Relaxed structures: Pnma IrGe(001) on Pm-3m BaNbO3(100)

5 cells of IrGe(001) on 6 of BaNbO3(100), with [120] along [012]; the film is strained by +2.9% and −1.4% in the plane and −0.8% along its normal. The learned potential PET-MAD placed the film on the substrate, for up to three pairs of terminations. DFT then relaxed up to 6 Å on each side of the interface, with the rest of the substrate held and the rest of the film rigid, and the same atoms of each slab alone.

The interface (18 Ba, 40 Ge, 40 Ir, 18 Nb and 54 O atoms), relaxed in r2SCAN+rVV10:
170
Lattice="4.0871 8.1741 0 -8.1741 8.1741 0 0 0 38.4" pbc="T T F"
O -2.047 6.126 7.492
O 2.041 6.126 7.492
O -6.134 10.213 7.492
O -2.047 10.213 7.492
O 2.041 10.213 7.492
O -2.047 14.3 7.492
Ba -4.081 4.086 7.577
Ba 0.006 4.086 7.577
Ba -8.169 8.173 7.577
Ba -4.081 8.173 7.577
Ba 0.006 8.173 7.577
Ba -4.081 12.26 7.577
O 0 2.042 9.505
O -2.042 4.084 9.505
O -4.087 6.129 9.505
Nb -2.044 6.128 9.506
O 0 6.129 9.505
Nb 2.043 6.128 9.506
O -6.129 8.171 9.505
O -2.042 8.171 9.505
O 2.045 8.171 9.505
Nb -6.131 10.215 9.506
O -4.087 10.216 9.505
Nb -2.044 10.215 9.506
O 0 10.216 9.505
Nb 2.043 10.215 9.506
O -6.129 12.258 9.505
O -2.042 12.258 9.505
O -4.087 14.303 9.505
Nb -2.044 14.302 9.506
O -2.044 2.043 11.557
Ba -0.003 4.083 11.591
O -6.131 6.13 11.557
O -2.044 6.13 11.557
O 2.043 6.13 11.557
Ba -4.09 8.17 11.591
Ba -0.003 8.17 11.591
Ba 4.085 8.17 11.591
O -6.131 10.217 11.557
O -2.044 10.217 11.557
Ba -4.09 12.257 11.591
Ba -0.003 12.257 11.591
O -0.001 6.131 13.538
O -2.045 8.174 13.52
O 2.044 8.169 13.545
O -4.083 10.212 13.531
O -6.121 12.267 13.544
O 0.005 2.031 13.571
O -2.046 4.078 13.589
Nb -6.134 6.147 13.632
O -4.096 6.135 13.574
Nb 2.044 6.143 13.646
O -6.129 8.177 13.576
Nb -6.121 10.198 13.647
O -0.001 10.211 13.582
O -2.056 12.261 13.606
O -4.084 14.316 13.599
Nb -2.044 6.14 13.657
Nb -2.052 10.207 13.651
Nb 2.045 10.198 13.655
O -2.034 6.225 15.519
O -6.076 10.236 15.53
O 1.999 6.133 15.552
O -2.083 10.139 15.559
O 2.079 10.115 15.602
Ba -0.034 12.268 15.648
Ba 0.079 4.086 15.699
O -6.124 6.204 15.692
Ba -4.139 12.249 15.739
Ba -8.154 8.199 15.834
Ba -0.06 8.144 15.858
Ba -4.031 8.172 15.929
O -2.065 4.047 17.167
O -0.032 10.273 17.48
O -6.123 12.241 17.521
O -2.038 12.261 17.476
O 0.059 2.106 17.645
O -3.984 6.005 17.589
O -0.094 6.045 17.635
O 2.003 8.051 17.659
O -6.127 8.383 17.657
O -4.039 10.297 17.67
O -4.137 14.288 17.66
Nb -1.844 2.143 17.82
Nb -2.226 14.22 17.781
O -2.001 8.217 17.894
Nb 1.807 6.16 18.004
Nb -1.825 10.394 18.028
Nb -2.212 5.73 18.14
Nb -5.886 10.276 18.104
Ge -1.957 8.146 19.785
Ge 0.22 3.72 19.887
Ge -5.343 6.906 19.966
Ge -4.347 12.908 20.042
Ir -2.06 3.953 20.142
Ge 1.241 9.707 20.053
Ir 1.606 5.702 20.431
Ir -1.267 10.433 20.423
Ir -4.16 8.917 20.538
Ir -5.838 11.07 20.578
Ir -3.678 15.296 20.589
Ir -3.119 6.335 20.825
Ir -2.147 12.977 20.859
Ir -0.574 1.604 20.969
Ir 0.012 7.994 21.147
Ge -3.994 4.06 21.707
Ge -0.761 5.68 21.708
Ge 2.445 7.609 21.714
Ge -6.466 8.911 21.688
Ge -3.333 10.836 21.727
Ge -1.43 2.992 22.784
Ge 1.852 4.516 22.826
Ge -3.856 7.842 22.771
Ge -3.065 14.435 22.805
Ge -0.649 9.492 22.948
Ir 0.955 2.305 23.522
Ir -4.787 5.585 23.511
Ir -1.531 7.205 23.568
Ir 1.745 8.882 23.603
Ir -3.975 12.173 23.587
Ir -0.287 4.778 24.023
Ir 2.934 6.399 24.006
Ir -5.988 8.065 24.024
Ir -2.805 9.692 24.026
Ir 0.529 11.331 24.033
Ge -0.243 0.584 24.85
Ge -2.695 5.488 24.85
Ge 0.575 7.123 24.85
Ge -5.147 10.393 24.85
Ge -1.877 12.027 24.85
Ge 0.452 3.267 25.875
Ge -5.27 6.537 25.875
Ge -2 8.171 25.875
Ge 1.27 9.806 25.875
Ge -4.452 13.076 25.875
Ir -1.938 3.968 26.667
Ir 1.332 5.603 26.667
Ir -4.39 8.873 26.667
Ir -1.12 10.508 26.667
Ir -3.573 15.412 26.667
Ir -0.714 1.514 27.185
Ir -3.166 6.419 27.185
Ir 0.103 8.053 27.185
Ir -5.619 11.323 27.185
Ir -2.349 12.958 27.185
Ge -4.058 4.114 27.948
Ge -0.788 5.749 27.948
Ge 2.482 7.384 27.948
Ge -6.51 9.019 27.948
Ge -3.24 10.653 27.948
Ge -1.467 3.017 28.99
Ge 1.803 4.652 28.99
Ge -3.919 7.922 28.99
Ge -0.65 9.557 28.99
Ge -3.102 14.461 28.99
Ir 0.897 2.379 29.765
Ir -4.825 5.649 29.765
Ir -1.555 7.284 29.765
Ir 1.715 8.918 29.765
Ir -4.007 12.188 29.765
Ir -0.324 4.812 30.189
Ir 2.946 6.447 30.189
Ir -6.046 8.082 30.189
Ir -2.776 9.716 30.189
Ir 0.494 11.351 30.189
Ge -0.23 0.546 30.861
Ge -2.682 5.451 30.861
Ge 0.588 7.085 30.861
Ge -5.134 10.355 30.861
Ge -1.865 11.99 30.861

The strained slab of Pnma IrGe(001) alone (40 Ge and 40 Ir atoms), relaxed in r2SCAN+rVV10:
80
Lattice="4.0871 8.1741 0 -8.1741 8.1741 0 0 0 25.6" pbc="T T F"
Ge 0.432 3.468 7.327
Ge -2.035 8.384 7.335
Ge -5.186 6.553 7.466
Ge 1.352 9.752 7.533
Ge -4.438 13.106 7.473
Ir -1.909 3.893 8.064
Ir 1.434 5.607 8.068
Ir -4.36 8.829 8.063
Ir -0.99 10.503 8.074
Ir -3.485 15.345 8.07
Ir -0.491 1.515 8.43
Ir -2.964 6.421 8.445
Ir 0.068 7.931 8.468
Ir -5.622 11.219 8.455
Ir -2.256 12.884 8.468
Ge 2.53 7.471 9.209
Ge -3.193 10.646 9.22
Ge -3.994 4.18 9.262
Ge -0.717 5.689 9.272
Ge -6.449 8.985 9.298
Ge -1.391 2.972 10.298
Ge 1.873 4.627 10.298
Ge -3.84 7.886 10.295
Ge -0.591 9.534 10.303
Ge -3.041 14.424 10.312
Ir 0.974 2.344 11.081
Ir -4.751 5.612 11.074
Ir -1.47 7.245 11.074
Ir 1.791 8.873 11.063
Ir -3.926 12.141 11.056
Ir -2.723 9.706 11.55
Ir -0.27 4.802 11.56
Ir 3.004 6.433 11.558
Ir -5.98 8.07 11.572
Ir 0.562 11.337 11.568
Ge -0.201 0.595 12.365
Ge -2.654 5.499 12.365
Ge 0.616 7.134 12.365
Ge -5.106 10.404 12.365
Ge -1.836 12.039 12.365
Ge 0.493 3.278 13.39
Ge -5.229 6.548 13.39
Ge -1.959 8.183 13.39
Ge 1.311 9.818 13.39
Ge -4.411 13.087 13.39
Ir -1.897 3.98 14.182
Ir 1.373 5.614 14.182
Ir -4.349 8.884 14.182
Ir -1.079 10.519 14.182
Ir -3.531 15.423 14.182
Ir -0.673 1.526 14.699
Ir -3.125 6.43 14.699
Ir 0.145 8.065 14.699
Ir -5.577 11.335 14.699
Ir -2.308 12.969 14.699
Ge -4.016 4.126 15.462
Ge -0.747 5.761 15.462
Ge 2.523 7.395 15.462
Ge -6.469 9.03 15.462
Ge -3.199 10.665 15.462
Ge -1.426 3.029 16.505
Ge 1.844 4.664 16.505
Ge -3.878 7.933 16.505
Ge -0.608 9.568 16.505
Ge -3.061 14.473 16.505
Ir 0.938 2.39 17.279
Ir -4.784 5.66 17.279
Ir -1.514 7.295 17.279
Ir 1.756 8.93 17.279
Ir -3.966 12.199 17.279
Ir -0.283 4.823 17.704
Ir 2.987 6.458 17.704
Ir -6.005 8.093 17.704
Ir -2.735 9.728 17.704
Ir 0.535 11.363 17.704
Ge -0.189 0.557 18.375
Ge -2.641 5.462 18.375
Ge 0.629 7.097 18.375
Ge -5.093 10.367 18.375
Ge -1.823 12.001 18.375

The interface (18 Ba, 40 Ge, 40 Ir, 18 Nb and 54 O atoms), relaxed in r2SCAN+rVV10:
170
Lattice="4.0871 8.1741 0 -8.1741 8.1741 0 0 0 38.4" pbc="T T F"
O 0.001 2.045 7.231
O -2.045 4.086 7.23
O 2.042 4.086 7.23
O -4.087 6.132 7.231
O 0.001 6.132 7.231
O -6.132 8.173 7.23
O -2.045 8.173 7.23
O 2.042 8.173 7.23
O -4.087 10.219 7.231
O 0.001 10.219 7.231
O -2.045 12.26 7.23
O -4.086 14.306 7.231
Nb -2.043 2.044 7.3
Nb -6.13 6.131 7.3
Nb -2.043 6.131 7.3
Nb 2.044 6.131 7.3
Nb -6.13 10.219 7.3
Nb -2.043 10.219 7.3
O -2.042 2.043 9.236
Ba -0.002 4.085 9.193
O -6.129 6.13 9.236
O -2.042 6.13 9.236
O 2.045 6.13 9.236
Ba -4.089 8.173 9.193
Ba -0.002 8.173 9.193
Ba 4.085 8.173 9.193
O -6.129 10.217 9.236
O -2.042 10.217 9.236
Ba -4.089 12.26 9.193
Ba -0.002 12.26 9.193
Nb -2.042 2.043 11.299
O 0.002 2.044 11.294
O -2.041 4.087 11.293
Nb -6.129 6.13 11.299
O -4.086 6.131 11.294
Nb -2.042 6.13 11.299
O 0.002 6.131 11.294
Nb 2.045 6.13 11.299
O -6.129 8.174 11.293
O -2.041 8.174 11.293
O 2.046 8.174 11.293
Nb -6.129 10.217 11.299
O -4.085 10.218 11.294
Nb -2.042 10.217 11.299
O 0.002 10.218 11.294
O -6.129 12.261 11.293
O -2.041 12.261 11.293
O -4.085 14.305 11.294
Ba -4.085 4.084 13.346
O -6.122 6.131 13.334
O -2.044 6.129 13.338
O 2.043 6.133 13.333
Ba 0.004 8.179 13.343
O -6.128 10.223 13.323
O -2.036 10.226 13.332
O 2.047 10.209 13.334
Ba -4.085 12.266 13.345
Ba 0.005 4.084 13.358
Ba -8.166 8.169 13.35
Ba -4.086 8.181 13.357
O 0.009 2.028 15.344
O -2.043 4.086 15.332
O 0.002 6.146 15.342
O -6.117 8.189 15.321
O -2.038 8.171 15.338
O -4.082 10.239 15.325
O -6.129 12.26 15.326
O -4.085 14.304 15.347
Nb -2.012 2.046 15.426
O -4.079 6.121 15.361
Nb -2.041 6.128 15.427
Nb 2.028 6.115 15.422
Nb -6.101 6.155 15.433
O 2.049 8.168 15.373
Nb -6.133 10.221 15.446
Nb -2.057 10.217 15.424
O 0.004 10.216 15.357
O -2.037 12.273 15.384
O -2.052 2.062 17.298
O -2.016 6.111 17.316
O 2.056 6.074 17.304
O -6.165 6.231 17.3
O -6.08 10.234 17.306
O -2.052 10.185 17.294
Ba -3.937 4.002 17.55
Ba -0.095 8.206 17.503
Ba -4.009 12.347 17.516
Ba 3.993 8.081 17.606
Ba -4.155 8.245 17.873
Ba 0.074 4.145 17.969
Ge 0.544 1.633 20.244
Ge -1.905 6.293 20.25
Ge 1.552 7.774 20.301
Ge -1.196 13.095 20.266
Ge -4.214 10.935 20.422
Ir -1.833 1.961 20.8
Ir -0.883 8.509 20.835
Ir 1.695 3.675 20.931
Ir -4.141 6.964 20.872
Ir -3.527 13.303 20.905
Ir -3.043 4.348 21.169
Ir 0.26 5.975 21.195
Ir 3.75 7.743 21.247
Ir -1.941 10.991 21.192
Ir -5.553 9.18 21.303
Ge -0.601 3.734 22.03
Ge 2.612 5.596 22.087
Ge -6.334 6.935 22.096
Ge -3.014 8.798 22.052
Ge 0.24 10.29 22.126
Ge -3.684 5.867 23.127
Ge -0.445 7.505 23.109
Ge 2.83 9.186 23.104
Ge -2.887 12.404 23.142
Ge -6.17 10.785 23.169
Ir -1.333 5.244 23.871
Ir 1.912 6.92 23.936
Ir -7.064 8.514 23.901
Ir -3.799 10.162 23.906
Ir -0.531 11.796 23.899
Ir -0.13 2.81 24.37
Ir -5.839 6.069 24.366
Ir -2.573 7.709 24.351
Ir 0.681 9.336 24.384
Ir -5.033 12.614 24.376
Ge -2.518 3.506 25.191
Ge 0.752 5.141 25.191
Ge -4.97 8.411 25.191
Ge -1.7 10.046 25.191
Ge -4.153 14.95 25.191
Ge 0.629 1.285 26.216
Ge -1.823 6.19 26.216
Ge 1.447 7.825 26.216
Ge -4.275 11.094 26.216
Ge -1.005 12.729 26.216
Ir -1.761 1.987 27.008
Ir 1.509 3.621 27.008
Ir -4.213 6.891 27.008
Ir -0.943 8.526 27.008
Ir -3.396 13.43 27.008
Ir -2.989 4.437 27.525
Ir 0.28 6.072 27.525
Ir 3.55 7.707 27.525
Ir -5.441 9.341 27.525
Ir -2.172 10.976 27.525
Ge -0.611 3.767 28.288
Ge 2.659 5.402 28.288
Ge -6.333 7.037 28.288
Ge -3.063 8.672 28.288
Ge 0.207 10.307 28.288
Ge -3.742 5.94 29.331
Ge -0.473 7.575 29.331
Ge 2.797 9.21 29.331
Ge -6.195 10.845 29.331
Ge -2.925 12.479 29.331
Ir -1.378 5.302 30.105
Ir 1.892 6.937 30.105
Ir -7.1 8.571 30.105
Ir -3.83 10.206 30.105
Ir -0.561 11.841 30.105
Ir -0.147 2.83 30.53
Ir -5.869 6.1 30.53
Ir -2.599 7.735 30.53
Ir 0.671 9.37 30.53
Ir -5.051 12.639 30.53
Ge -2.505 3.469 31.201
Ge 0.765 5.104 31.201
Ge -4.957 8.373 31.201
Ge -1.688 10.008 31.201
Ge -4.14 14.913 31.201
